Relaxed crystal structures

ScGeSi (Cmcm), relaxed in PBEsol:
{"group": "Cmcm", "cell": {"a": 3.834, "b": 14.446, "c": 3.699}, "sites": [["Sc", "4c", 0, 0.0992, 0.25], ["Ge", "4c", 0, 0.7486, 0.25], ["Si", "4c", 0, 0.4468, 0.25]]}

ScZrSi4 (Amm2), relaxed in r2SCAN:
{"group": "Amm2", "cell": {"a": 3.666, "b": 3.705, "c": 14.793}, "sites": [["Sc", "2a", 0, 0, 0.103], ["Zr", "2b", 0.5, 0, 0.8941], ["Si", "2a", 0, 0, 0.7489], ["Si", "2b", 0.5, 0, 0.2488], ["Si", "2a", 0, 0, 0.4504], ["Si", "2b", 0.5, 0, 0.5522]]}

Sc2AlSi3 (Amm2), relaxed in PBEsol:
{"group": "Amm2", "cell": {"a": 3.687, "b": 3.888, "c": 13.728}, "sites": [["Sc", "2a", 0, 0, 0.099], ["Sc", "2b", 0.5, 0, 0.9129], ["Al", "2a", 0, 0, 0.7515], ["Si", "2b", 0.5, 0, 0.2607], ["Si", "2a", 0, 0, 0.4403], ["Si", "2b", 0.5, 0, 0.5662]]}

Sc2AlSi2 (Immm), relaxed in PBEsol:
{"group": "Immm", "cell": {"a": 7.99, "b": 5.488, "c": 3.915}, "sites": [["Sc", "4f", 0.2082, 0.5, 0], ["Al", "2a", 0, 0, 0], ["Si", "4h", 0, 0.2876, 0.5]]}

ScTiSi (P4/nmm), relaxed in PBEsol:
{"group": "P4/nmm", "origin": 2, "cell": {"a": 3.838, "c": 7.17}, "sites": [["Sc", "2c", 0.25, 0.25, 0.654], ["Ti", "2a", 0.75, 0.25, 0], ["Si", "2c", 0.25, 0.25, 0.2575]]}

Sc2GeSi2 (Pmmn), relaxed in r2SCAN:
{"group": "Pmmn", "origin": 2, "cell": {"a": 3.902, "b": 3.69, "c": 12.442}, "sites": [["Ge", "2a", 0.25, 0.25, 0.9961], ["Sc", "2b", 0.25, 0.75, 0.1783], ["Sc", "2a", 0.25, 0.25, 0.4112], ["Si", "2b", 0.25, 0.75, 0.7599], ["Si", "2a", 0.25, 0.25, 0.6362]]}

Sc4GeSi3 (Pmm2), relaxed in PBEsol:
{"group": "Pmm2", "cell": {"a": 3.961, "b": 3.657, "c": 9.863}, "sites": [["Sc", "1a", 0, 0, 0.138], ["Sc", "1b", 0, 0.5, 0.8637], ["Sc", "1c", 0.5, 0, 0.6421], ["Sc", "1d", 0.5, 0.5, 0.3624], ["Ge", "1a", 0, 0, 0.4166], ["Si", "1b", 0, 0.5, 0.5875], ["Si", "1c", 0.5, 0, 0.9208], ["Si", "1d", 0.5, 0.5, 0.0836]]}

ScZrSi3 (Pmmn), relaxed in r2SCAN:
{"group": "Pmmn", "origin": 2, "cell": {"a": 3.789, "b": 3.654, "c": 12.465}, "sites": [["Si", "2a", 0.25, 0.25, 0.9998], ["Zr", "2b", 0.25, 0.75, 0.1718], ["Sc", "2a", 0.25, 0.25, 0.4124], ["Si", "2b", 0.25, 0.75, 0.761], ["Si", "2a", 0.25, 0.25, 0.6371]]}
